Relaxed crystal structures

Cu2ZnGeSe2S2 (C2), relaxed in r2SCAN:
{"group": "I2", "cell": {"a": 5.456, "b": 10.83, "c": 5.437, "beta": 90.55}, "sites": [["Cu", "2a", 0, 0, 0], ["Ge", "2a", 0, 0.4884, 0], ["Cu", "2b", 0, 0.222, 0.5], ["Zn", "2b", 0, 0.7297, 0.5], ["S", "4c", 0.2539, 0.1102, 0.2588], ["Se", "4c", 0.2463, 0.3627, 0.7412]]}

CuZn2InS4 (Pmn21), relaxed in r2SCAN:
{"group": "Pmn2_1", "cell": {"a": 7.708, "b": 6.681, "c": 6.343}, "sites": [["Zn", "4b", 0.2509, 0.1639, 0], ["Cu", "2a", 0, 0.3321, 0.4955], ["In", "2a", 0, 0.6663, -0.0007], ["S", "4b", 0.2638, 0.837, 0.1306], ["S", "2a", 0, 0.3185, 0.1338], ["S", "2a", 0, 0.6618, 0.6073]]}
